Relaxed structures from a DFT study of N at the coincidence interface of Mo(110) with Ti(0001)

They can include metastable forms and reference structures, such as a clean host or a free molecule. Learned potentials proposed many of the starting structures, and made any amorphous part.

A slab (Mo90NTi56, net moment 13.1 μB), relaxed in r2SCAN with the first 29 atoms held:
147
Lattice="0 7.7175 0 -13.6428 0 0 0 0 33.23" pbc="T T F"
Ti -8.291 3.054 13.339
Ti -9.329 5.986 13.331
Ti -7.268 0.128 13.408
Ti -10.351 1.197 13.42
Ti -13.25 1.734 13.438
Ti -2.464 1.994 13.427
Ti -5.329 2.305 13.435
Ti -11.328 4.028 13.448
Ti -0.557 4.403 13.429
Ti -3.414 4.654 13.423
Ti -6.286 5.035 13.434
Ti -1.513 7.059 13.43
Ti -4.371 7.33 13.424
Ti -12.299 6.763 13.455
Mo -11.559 0.61 15.735
Mo -0.627 0.633 15.671
Mo -8.83 0.688 15.682
Mo -3.367 0.73 15.662
Mo -6.092 0.772 15.713
Mo -12.452 3.169 15.702
Mo -9.736 3.237 15.693
Mo -1.538 3.235 15.662
Mo -7.003 3.317 15.715
Mo -4.283 3.332 15.669
Mo -13.357 5.752 15.683
Mo -10.648 5.784 15.722
Mo -2.453 5.841 15.659
Mo -7.922 5.859 15.689
Mo -5.194 5.923 15.683
N -8.064 4.715 5.475
Ti -6.786 3.633 6.362
Ti -9.617 4.195 6.435
Ti -7.721 6.348 6.37
Ti -2.844 0.358 6.499
Ti -5.772 0.845 6.536
Ti -0.89 2.568 6.529
Ti -3.807 3.11 6.526
Ti -1.863 5.312 6.53
Ti -8.724 1.376 6.62
Ti -11.606 2.006 6.579
Ti -12.584 4.795 6.561
Ti -4.744 5.843 6.569
Ti -10.672 6.987 6.632
Ti -13.574 7.541 6.551
Ti -7.352 0.309 8.729
Ti -13.225 1.523 8.737
Ti -2.488 2.02 8.704
Ti -5.424 2.566 8.673
Ti -8.314 3.11 8.717
Ti -11.266 3.738 8.732
Ti -0.547 4.255 8.724
Ti -3.444 4.76 8.739
Ti -6.393 5.297 8.675
Ti -9.293 5.904 8.727
Ti -1.538 7.01 8.709
Ti -4.416 7.537 8.72
Ti -10.321 0.971 8.81
Ti -12.284 6.479 8.768
Ti -2.87 0.354 11.112
Ti -5.751 0.804 11.109
Ti -0.951 2.639 11.121
Ti -3.844 3.055 11.109
Ti -6.682 3.536 11.072
Ti -9.679 4.131 11.114
Ti -1.898 5.367 11.114
Ti -4.802 5.788 11.107
Ti -7.646 6.26 11.097
Ti -13.61 7.619 11.138
Ti -8.648 1.306 11.159
Ti -11.669 2.097 11.162
Ti -12.625 4.861 11.157
Ti -10.692 6.985 11.156
Mo -13.367 1.962 17.889
Mo -10.626 1.954 17.925
Mo -7.92 1.995 17.935
Mo -5.187 1.998 17.885
Mo -2.455 1.981 17.867
Mo -11.539 4.524 17.91
Mo -0.633 4.537 17.875
Mo -8.822 4.553 17.944
Mo -6.101 4.577 17.895
Mo -3.366 4.561 17.867
Mo -12.456 7.101 17.902
Mo -9.721 7.108 17.941
Mo -7.013 7.148 17.914
Mo -4.276 7.139 17.875
Mo -1.544 7.116 17.87
Mo -11.553 0.693 20.131
Mo -8.816 0.696 20.138
Mo -6.083 0.699 20.124
Mo -3.359 0.701 20.108
Mo -0.637 0.69 20.113
Mo -12.461 3.261 20.123
Mo -9.73 3.271 20.139
Mo -6.99 3.269 20.131
Mo -4.268 3.277 20.111
Mo -1.546 3.267 20.108
Mo -13.37 5.832 20.118
Mo -10.643 5.841 20.137
Mo -7.901 5.84 20.136
Mo -5.176 5.848 20.115
Mo -2.452 5.842 20.106
Mo -2.449 1.986 22.346
Mo -3.357 4.559 22.345
Mo -0.634 4.558 22.348
Mo -4.265 7.131 22.347
Mo -1.542 7.131 22.346
Mo -13.368 1.986 22.351
Mo -10.637 1.985 22.362
Mo -7.904 1.986 22.361
Mo -5.174 1.986 22.352
Mo -11.548 4.557 22.36
Mo -8.815 4.558 22.361
Mo -6.084 4.559 22.357
Mo -12.458 7.131 22.356
Mo -9.726 7.13 22.362
Mo -6.994 7.131 22.36
Mo -11.548 0.702 24.596
Mo -8.814 0.701 24.599
Mo -6.081 0.701 24.594
Mo -3.356 0.702 24.588
Mo -0.632 0.702 24.59
Mo -12.457 3.275 24.594
Mo -9.725 3.274 24.599
Mo -6.992 3.274 24.596
Mo -4.264 3.274 24.59
Mo -1.54 3.274 24.588
Mo -13.366 5.847 24.592
Mo -10.637 5.847 24.598
Mo -7.903 5.847 24.598
Mo -5.173 5.846 24.592
Mo -2.448 5.847 24.587
Mo -13.366 1.992 26.719
Mo -10.636 1.992 26.721
Mo -7.902 1.986 26.72
Mo -5.172 1.986 26.719
Mo -2.447 1.989 26.718
Mo -11.546 4.564 26.72
Mo -8.814 4.561 26.72
Mo -6.081 4.558 26.719
Mo -3.354 4.56 26.718
Mo -0.632 4.565 26.719
Mo -12.456 7.137 26.72
Mo -9.725 7.136 26.72
Mo -6.992 7.131 26.72
Mo -4.263 7.131 26.719
Mo -1.539 7.136 26.718

A slab (Mo90NTi56, net moment 13.8 μB), relaxed in r2SCAN with the first 29 atoms held:
147
Lattice="0 7.7175 0 -13.6428 0 0 0 0 33.23" pbc="T T F"
Ti -8.291 3.054 13.339
Ti -9.329 5.986 13.331
Ti -7.268 0.128 13.408
Ti -10.351 1.197 13.42
Ti -13.25 1.734 13.438
Ti -2.464 1.994 13.427
Ti -5.329 2.305 13.435
Ti -11.328 4.028 13.448
Ti -0.557 4.403 13.429
Ti -3.414 4.654 13.423
Ti -6.286 5.035 13.434
Ti -1.513 7.059 13.43
Ti -4.371 7.33 13.424
Ti -12.299 6.763 13.455
Mo -11.559 0.61 15.735
Mo -0.627 0.633 15.671
Mo -8.83 0.688 15.682
Mo -3.367 0.73 15.662
Mo -6.092 0.772 15.713
Mo -12.452 3.169 15.702
Mo -9.736 3.237 15.693
Mo -1.538 3.235 15.662
Mo -7.003 3.317 15.715
Mo -4.283 3.332 15.669
Mo -13.357 5.752 15.683
Mo -10.648 5.784 15.722
Mo -2.453 5.841 15.659
Mo -7.922 5.859 15.689
Mo -5.194 5.923 15.683
N -10.304 0.946 6.161
Ti -8.522 1.492 6.443
Ti -11.749 2.12 6.434
Ti -2.871 0.358 6.512
Ti -5.722 0.857 6.527
Ti -0.954 2.588 6.54
Ti -3.8 3.108 6.51
Ti -6.689 3.66 6.517
Ti -12.657 4.824 6.526
Ti -1.908 5.34 6.503
Ti -4.777 5.838 6.534
Ti -10.632 6.835 6.465
Ti -7.689 6.376 6.627
Ti -13.607 7.559 6.613
Ti -9.607 4.215 6.673
Ti -10.298 1.029 8.602
Ti -7.36 0.376 8.749
Ti -13.212 1.559 8.75
Ti -2.499 2.015 8.719
Ti -5.393 2.55 8.693
Ti -11.318 3.744 8.737
Ti -0.563 4.297 8.713
Ti -3.451 4.757 8.721
Ti -6.368 5.293 8.738
Ti -1.558 6.998 8.719
Ti -4.44 7.509 8.727
Ti -8.292 3.114 8.773
Ti -9.33 5.965 8.819
Ti -12.222 6.502 8.75
Ti -2.871 0.36 11.114
Ti -5.751 0.807 11.107
Ti -8.689 1.286 11.117
Ti -11.634 2.078 11.117
Ti -0.938 2.651 11.119
Ti -3.838 3.064 11.113
Ti -6.673 3.52 11.11
Ti -9.697 4.15 11.144
Ti -12.618 4.866 11.139
Ti -1.904 5.367 11.118
Ti -4.787 5.786 11.115
Ti -7.619 6.252 11.146
Ti -10.714 7.04 11.121
Ti -13.627 7.614 11.139
Mo -10.631 1.947 17.925
Mo -13.372 1.955 17.889
Mo -7.925 1.988 17.935
Mo -5.191 1.992 17.886
Mo -2.459 1.974 17.867
Mo -11.544 4.517 17.91
Mo -8.826 4.546 17.943
Mo -0.638 4.53 17.875
Mo -6.106 4.57 17.895
Mo -3.37 4.555 17.866
Mo -12.46 7.095 17.902
Mo -9.726 7.101 17.941
Mo -7.018 7.142 17.913
Mo -4.28 7.132 17.874
Mo -1.549 7.11 17.869
Mo -11.561 0.68 20.131
Mo -8.824 0.684 20.138
Mo -6.091 0.687 20.124
Mo -3.368 0.69 20.108
Mo -0.645 0.678 20.112
Mo -12.469 3.249 20.123
Mo -9.739 3.258 20.139
Mo -6.999 3.257 20.131
Mo -4.276 3.265 20.111
Mo -1.554 3.255 20.108
Mo -13.378 5.82 20.117
Mo -10.652 5.829 20.136
Mo -7.91 5.827 20.136
Mo -5.184 5.836 20.116
Mo -2.46 5.831 20.106
Mo -2.461 1.969 22.346
Mo -3.369 4.542 22.345
Mo -0.646 4.542 22.347
Mo -4.277 7.114 22.347
Mo -1.554 7.114 22.346
Mo -13.38 1.969 22.351
Mo -10.648 1.968 22.362
Mo -7.916 1.969 22.361
Mo -5.186 1.969 22.352
Mo -11.559 4.541 22.36
Mo -8.827 4.541 22.361
Mo -6.095 4.542 22.357
Mo -12.47 7.114 22.355
Mo -9.737 7.113 22.361
Mo -7.006 7.115 22.36
Mo -11.561 0.682 24.596
Mo -8.828 0.682 24.599
Mo -6.095 0.681 24.594
Mo -3.37 0.682 24.588
Mo -0.645 0.682 24.589
Mo -12.471 3.255 24.594
Mo -9.739 3.254 24.599
Mo -7.005 3.254 24.596
Mo -4.278 3.254 24.59
Mo -1.554 3.254 24.588
Mo -13.38 5.827 24.592
Mo -10.651 5.827 24.597
Mo -7.917 5.827 24.598
Mo -5.187 5.826 24.592
Mo -2.462 5.827 24.587
Mo -13.381 1.97 26.719
Mo -10.651 1.97 26.72
Mo -7.918 1.965 26.72
Mo -5.187 1.964 26.719
Mo -2.462 1.967 26.718
Mo -11.561 4.543 26.72
Mo -8.829 4.539 26.72
Mo -6.097 4.536 26.719
Mo -3.37 4.538 26.718
Mo -0.647 4.543 26.718
Mo -12.471 7.115 26.72
Mo -9.74 7.114 26.72
Mo -7.007 7.109 26.72
Mo -4.278 7.109 26.719
Mo -1.555 7.114 26.718

A slab (Mo90NTi56, net moment 15.3 μB), relaxed in r2SCAN with the first 29 atoms held:
147
Lattice="0 7.7175 0 -13.6428 0 0 0 0 33.23" pbc="T T F"
Ti -8.291 3.054 13.339
Ti -9.329 5.986 13.331
Ti -7.268 0.128 13.408
Ti -10.351 1.197 13.42
Ti -13.25 1.734 13.438
Ti -2.464 1.994 13.427
Ti -5.329 2.305 13.435
Ti -11.328 4.028 13.448
Ti -0.557 4.403 13.429
Ti -3.414 4.654 13.423
Ti -6.286 5.035 13.434
Ti -1.513 7.059 13.43
Ti -4.371 7.33 13.424
Ti -12.299 6.763 13.455
Mo -11.559 0.61 15.735
Mo -0.627 0.633 15.671
Mo -8.83 0.688 15.682
Mo -3.367 0.73 15.662
Mo -6.092 0.772 15.713
Mo -12.452 3.169 15.702
Mo -9.736 3.237 15.693
Mo -1.538 3.235 15.662
Mo -7.003 3.317 15.715
Mo -4.283 3.332 15.669
Mo -13.357 5.752 15.683
Mo -10.648 5.784 15.722
Mo -2.453 5.841 15.659
Mo -7.922 5.859 15.689
Mo -5.194 5.923 15.683
Ti -2.847 0.355 6.503
Ti -5.771 0.869 6.511
Ti -8.692 1.437 6.548
Ti -0.887 2.576 6.521
Ti -3.816 3.1 6.498
Ti -6.745 3.624 6.519
Ti -12.584 4.788 6.543
Ti -1.868 5.324 6.511
Ti -4.792 5.841 6.505
Ti -7.721 6.388 6.531
Ti -13.558 7.544 6.533
Ti -11.607 2.022 6.557
Ti -9.656 4.206 6.569
Ti -10.628 6.974 6.571
Ti -7.359 0.357 8.717
Ti -13.221 1.525 8.728
Ti -2.49 2.039 8.695
Ti -5.396 2.557 8.69
Ti -8.326 3.122 8.737
Ti -11.281 3.737 8.742
Ti -0.551 4.274 8.714
Ti -3.462 4.777 8.697
Ti -6.381 5.314 8.698
Ti -12.253 6.492 8.734
Ti -1.524 7.016 8.701
Ti -4.431 7.523 8.696
Ti -10.295 0.977 8.755
Ti -9.307 5.912 8.755
Ti -2.871 0.362 11.103
Ti -5.748 0.803 11.102
Ti -0.941 2.64 11.117
Ti -3.835 3.069 11.106
Ti -6.679 3.531 11.102
Ti -9.684 4.141 11.143
Ti -1.906 5.367 11.108
Ti -4.794 5.79 11.104
Ti -7.64 6.264 11.125
Ti -13.61 7.618 11.134
Ti -8.657 1.307 11.153
Ti -11.661 2.093 11.157
Ti -12.625 4.869 11.15
Ti -10.698 6.998 11.15
Mo -10.634 1.947 17.926
Mo -13.373 1.957 17.888
Mo -7.924 1.989 17.934
Mo -5.19 1.991 17.884
Mo -2.458 1.975 17.869
Mo -11.544 4.518 17.908
Mo -8.828 4.546 17.942
Mo -0.638 4.531 17.877
Mo -6.103 4.571 17.896
Mo -3.369 4.555 17.865
Mo -12.462 7.095 17.903
Mo -9.726 7.101 17.938
Mo -7.019 7.142 17.91
Mo -4.279 7.133 17.874
Mo -1.548 7.111 17.87
Mo -11.561 0.683 20.127
Mo -8.824 0.683 20.134
Mo -6.089 0.687 20.124
Mo -3.367 0.691 20.109
Mo -0.645 0.68 20.118
Mo -12.471 3.249 20.126
Mo -9.739 3.259 20.135
Mo -7 3.257 20.127
Mo -4.275 3.266 20.112
Mo -1.555 3.256 20.111
Mo -13.379 5.82 20.119
Mo -10.654 5.83 20.136
Mo -7.909 5.828 20.131
Mo -5.185 5.835 20.111
Mo -2.461 5.832 20.109
Mo -5.19 1.975 22.345
Mo -2.464 1.97 22.347
Mo -3.367 4.543 22.35
Mo -0.647 4.546 22.348
Mo -1.556 7.116 22.342
Mo -13.382 1.969 22.357
Mo -10.651 1.965 22.359
Mo -7.915 1.972 22.355
Mo -11.557 4.536 22.354
Mo -8.827 4.542 22.355
Mo -6.092 4.545 22.354
Mo -12.473 7.108 22.361
Mo -9.738 7.113 22.355
Mo -7.006 7.118 22.353
Mo -4.27 7.118 22.354
Mo -11.559 0.68 24.589
Mo -8.831 0.681 24.592
Mo -6.096 0.689 24.588
Mo -3.389 0.68 24.563
Mo -0.658 0.681 24.609
Mo -9.736 3.25 24.587
Mo -12.472 3.26 24.605
Mo -7.01 3.258 24.587
Mo -4.28 3.254 24.601
Mo -1.556 3.258 24.593
Mo -13.373 5.842 24.566
Mo -10.653 5.823 24.593
Mo -7.916 5.831 24.59
Mo -5.192 5.83 24.586
Mo -2.454 5.834 24.604
Mo -10.637 1.959 26.73
Mo -7.924 1.976 26.715
Mo -5.199 1.976 26.724
Mo -11.553 4.531 26.697
Mo -8.816 4.539 26.717
Mo -6.108 4.556 26.728
Mo -3.466 4.604 26.721
Mo -12.478 7.092 26.722
Mo -9.742 7.112 26.711
Mo -7.011 7.122 26.714
Mo -4.286 7.141 26.72
Mo -1.556 7.114 26.708
Mo -13.299 1.915 26.784
Mo -2.449 2 26.798
Mo -0.663 4.502 26.794
N -1.1 2.925 27.866

A slab (Mo90NTi56, net moment 15.3 μB), relaxed in r2SCAN with the first 29 atoms held:
147
Lattice="0 7.7175 0 -13.6428 0 0 0 0 33.23" pbc="T T F"
Ti -8.291 3.054 13.339
Ti -9.329 5.986 13.331
Ti -7.268 0.128 13.408
Ti -10.351 1.197 13.42
Ti -13.25 1.734 13.438
Ti -2.464 1.994 13.427
Ti -5.329 2.305 13.435
Ti -11.328 4.028 13.448
Ti -0.557 4.403 13.429
Ti -3.414 4.654 13.423
Ti -6.286 5.035 13.434
Ti -1.513 7.059 13.43
Ti -4.371 7.33 13.424
Ti -12.299 6.763 13.455
Mo -11.559 0.61 15.735
Mo -0.627 0.633 15.671
Mo -8.83 0.688 15.682
Mo -3.367 0.73 15.662
Mo -6.092 0.772 15.713
Mo -12.452 3.169 15.702
Mo -9.736 3.237 15.693
Mo -1.538 3.235 15.662
Mo -7.003 3.317 15.715
Mo -4.283 3.332 15.669
Mo -13.357 5.752 15.683
Mo -10.648 5.784 15.722
Mo -2.453 5.841 15.659
Mo -7.922 5.859 15.689
Mo -5.194 5.923 15.683
Ti -2.847 0.355 6.503
Ti -5.771 0.869 6.512
Ti -8.692 1.437 6.549
Ti -0.887 2.576 6.522
Ti -3.816 3.099 6.498
Ti -6.745 3.624 6.519
Ti -12.584 4.787 6.543
Ti -1.868 5.323 6.512
Ti -4.792 5.841 6.505
Ti -7.721 6.388 6.531
Ti -13.558 7.544 6.533
Ti -11.607 2.022 6.558
Ti -9.656 4.206 6.571
Ti -10.628 6.974 6.572
Ti -7.359 0.357 8.717
Ti -13.221 1.525 8.727
Ti -2.49 2.039 8.695
Ti -5.396 2.557 8.69
Ti -8.325 3.121 8.738
Ti -11.281 3.737 8.742
Ti -0.551 4.273 8.714
Ti -3.462 4.777 8.698
Ti -6.381 5.314 8.698
Ti -12.253 6.492 8.734
Ti -1.523 7.016 8.701
Ti -4.431 7.522 8.696
Ti -10.294 0.977 8.756
Ti -9.307 5.912 8.755
Ti -2.871 0.361 11.104
Ti -5.747 0.802 11.102
Ti -0.94 2.64 11.117
Ti -3.835 3.069 11.105
Ti -6.679 3.531 11.103
Ti -9.683 4.141 11.144
Ti -1.906 5.367 11.108
Ti -4.793 5.79 11.104
Ti -7.64 6.264 11.125
Ti -13.61 7.618 11.134
Ti -8.656 1.308 11.153
Ti -11.661 2.093 11.157
Ti -12.625 4.87 11.15
Ti -10.697 6.998 11.151
Mo -10.631 1.95 17.928
Mo -13.369 1.956 17.888
Mo -7.924 1.992 17.934
Mo -5.192 1.994 17.885
Mo -2.455 1.978 17.868
Mo -11.544 4.519 17.91
Mo -8.827 4.548 17.943
Mo -0.635 4.533 17.876
Mo -6.104 4.573 17.892
Mo -3.369 4.557 17.864
Mo -12.459 7.097 17.904
Mo -9.726 7.104 17.94
Mo -7.019 7.144 17.914
Mo -4.277 7.136 17.874
Mo -1.547 7.112 17.869
Mo -11.558 0.684 20.134
Mo -8.823 0.687 20.139
Mo -6.087 0.692 20.119
Mo -3.367 0.694 20.105
Mo -0.641 0.683 20.116
Mo -12.468 3.252 20.129
Mo -9.737 3.262 20.14
Mo -6.999 3.262 20.131
Mo -4.274 3.271 20.108
Mo -1.553 3.257 20.104
Mo -13.376 5.824 20.12
Mo -10.649 5.833 20.14
Mo -7.907 5.834 20.132
Mo -5.183 5.841 20.111
Mo -2.456 5.835 20.106
Mo -5.184 1.974 22.347
Mo -2.456 1.98 22.343
Mo -3.365 4.549 22.34
Mo -4.273 7.12 22.343
Mo -1.554 7.125 22.341
Mo -13.375 1.976 22.358
Mo -10.642 1.975 22.364
Mo -7.909 1.971 22.355
Mo -11.555 4.545 22.357
Mo -8.831 4.544 22.368
Mo -6.093 4.546 22.351
Mo -0.64 4.554 22.354
Mo -12.466 7.117 22.357
Mo -9.736 7.119 22.366
Mo -7.006 7.119 22.357
Mo -11.555 0.687 24.601
Mo -8.823 0.69 24.612
Mo -6.089 0.686 24.585
Mo -3.37 0.694 24.577
Mo -0.641 0.686 24.602
Mo -12.454 3.265 24.613
Mo -9.717 3.265 24.575
Mo -7.002 3.254 24.591
Mo -4.272 3.263 24.583
Mo -1.553 3.265 24.581
Mo -13.384 5.821 24.567
Mo -10.656 5.828 24.615
Mo -7.909 5.83 24.593
Mo -5.184 5.83 24.585
Mo -2.457 5.839 24.584
Mo -7.903 1.961 26.727
Mo -5.177 1.961 26.716
Mo -2.474 1.988 26.728
Mo -8.818 4.516 26.721
Mo -6.088 4.531 26.714
Mo -3.365 4.55 26.712
Mo -11.558 4.554 26.711
Mo -0.637 4.576 26.721
Mo -9.64 7.058 26.726
Mo -6.993 7.098 26.729
Mo -4.287 7.119 26.716
Mo -1.56 7.136 26.696
Mo -10.66 1.944 26.802
Mo -13.457 2.034 26.785
Mo -12.452 7.164 26.797
N -12.016 1.025 27.868

A slab (Mo90NTi56, net moment 15.3 μB), relaxed in r2SCAN with the first 29 atoms held:
147
Lattice="0 7.7175 0 -13.6428 0 0 0 0 33.23" pbc="T T F"
Ti -8.291 3.054 13.339
Ti -9.329 5.986 13.331
Ti -7.268 0.128 13.408
Ti -10.351 1.197 13.42
Ti -13.25 1.734 13.438
Ti -2.464 1.994 13.427
Ti -5.329 2.305 13.435
Ti -11.328 4.028 13.448
Ti -0.557 4.403 13.429
Ti -3.414 4.654 13.423
Ti -6.286 5.035 13.434
Ti -1.513 7.059 13.43
Ti -4.371 7.33 13.424
Ti -12.299 6.763 13.455
Mo -11.559 0.61 15.735
Mo -0.627 0.633 15.671
Mo -8.83 0.688 15.682
Mo -3.367 0.73 15.662
Mo -6.092 0.772 15.713
Mo -12.452 3.169 15.702
Mo -9.736 3.237 15.693
Mo -1.538 3.235 15.662
Mo -7.003 3.317 15.715
Mo -4.283 3.332 15.669
Mo -13.357 5.752 15.683
Mo -10.648 5.784 15.722
Mo -2.453 5.841 15.659
Mo -7.922 5.859 15.689
Mo -5.194 5.923 15.683
Ti -2.844 0.364 6.503
Ti -5.768 0.878 6.512
Ti -8.688 1.446 6.548
Ti -0.884 2.585 6.522
Ti -3.812 3.108 6.498
Ti -6.741 3.633 6.518
Ti -12.581 4.797 6.544
Ti -1.865 5.332 6.512
Ti -4.789 5.85 6.505
Ti -7.718 6.396 6.531
Ti -13.555 7.553 6.534
Ti -11.604 2.031 6.558
Ti -9.653 4.215 6.57
Ti -10.625 6.983 6.572
Ti -7.357 0.364 8.717
Ti -13.218 1.533 8.728
Ti -2.487 2.046 8.696
Ti -5.394 2.565 8.69
Ti -8.322 3.13 8.737
Ti -11.279 3.745 8.743
Ti -0.548 4.281 8.715
Ti -3.459 4.784 8.698
Ti -6.379 5.322 8.698
Ti -12.25 6.5 8.735
Ti -1.521 7.023 8.701
Ti -4.428 7.53 8.695
Ti -10.291 0.985 8.755
Ti -9.305 5.92 8.755
Ti -2.87 0.365 11.104
Ti -5.747 0.806 11.102
Ti -0.939 2.644 11.117
Ti -3.834 3.073 11.106
Ti -6.678 3.534 11.102
Ti -9.681 4.144 11.144
Ti -1.905 5.37 11.108
Ti -4.792 5.794 11.105
Ti -7.639 6.268 11.126
Ti -13.609 7.622 11.134
Ti -8.655 1.311 11.152
Ti -11.66 2.096 11.158
Ti -12.623 4.874 11.15
Ti -10.696 7.002 11.151
Mo -10.631 1.948 17.924
Mo -13.372 1.957 17.89
Mo -7.925 1.989 17.934
Mo -5.188 1.994 17.886
Mo -2.457 1.975 17.865
Mo -11.545 4.517 17.91
Mo -8.826 4.547 17.94
Mo -0.636 4.532 17.875
Mo -6.106 4.571 17.891
Mo -3.368 4.557 17.866
Mo -12.461 7.097 17.901
Mo -9.728 7.101 17.941
Mo -7.016 7.143 17.912
Mo -4.279 7.133 17.873
Mo -1.547 7.111 17.872
Mo -11.562 0.681 20.133
Mo -8.823 0.686 20.134
Mo -6.092 0.689 20.119
Mo -3.366 0.692 20.108
Mo -0.645 0.681 20.116
Mo -12.468 3.251 20.125
Mo -9.74 3.26 20.138
Mo -6.997 3.258 20.126
Mo -4.276 3.265 20.106
Mo -1.554 3.258 20.111
Mo -13.376 5.823 20.123
Mo -10.65 5.834 20.132
Mo -7.909 5.828 20.132
Mo -5.181 5.837 20.115
Mo -2.459 5.834 20.107
Mo -5.181 1.974 22.348
Mo -2.458 1.973 22.35
Mo -6.094 4.547 22.35
Mo -0.646 4.545 22.343
Mo -4.279 7.122 22.34
Mo -1.556 7.116 22.347
Mo -13.38 1.975 22.351
Mo -10.644 1.965 22.355
Mo -7.915 1.972 22.355
Mo -11.56 4.536 22.366
Mo -8.826 4.542 22.354
Mo -3.36 4.547 22.352
Mo -12.471 7.116 22.362
Mo -9.739 7.111 22.358
Mo -7.003 7.119 22.354
Mo -11.561 0.688 24.606
Mo -8.823 0.679 24.587
Mo -6.098 0.687 24.584
Mo -3.37 0.684 24.599
Mo -0.646 0.688 24.595
Mo -12.463 3.271 24.569
Mo -9.74 3.252 24.594
Mo -7.003 3.26 24.588
Mo -4.282 3.261 24.583
Mo -1.545 3.263 24.604
Mo -13.39 5.828 24.61
Mo -10.647 5.826 24.59
Mo -7.918 5.828 24.591
Mo -5.186 5.836 24.586
Mo -2.479 5.828 24.562
Mo -10.64 1.96 26.697
Mo -7.903 1.966 26.717
Mo -5.197 1.987 26.727
Mo -2.557 2.036 26.719
Mo -11.567 4.522 26.722
Mo -8.829 4.539 26.71
Mo -0.647 4.544 26.708
Mo -6.099 4.552 26.713
Mo -3.376 4.573 26.72
Mo -9.724 7.105 26.73
Mo -7.011 7.123 26.715
Mo -4.287 7.125 26.723
Mo -13.396 1.932 26.794
Mo -12.386 7.061 26.783
Mo -1.54 7.15 26.799
N -0.188 0.354 27.865
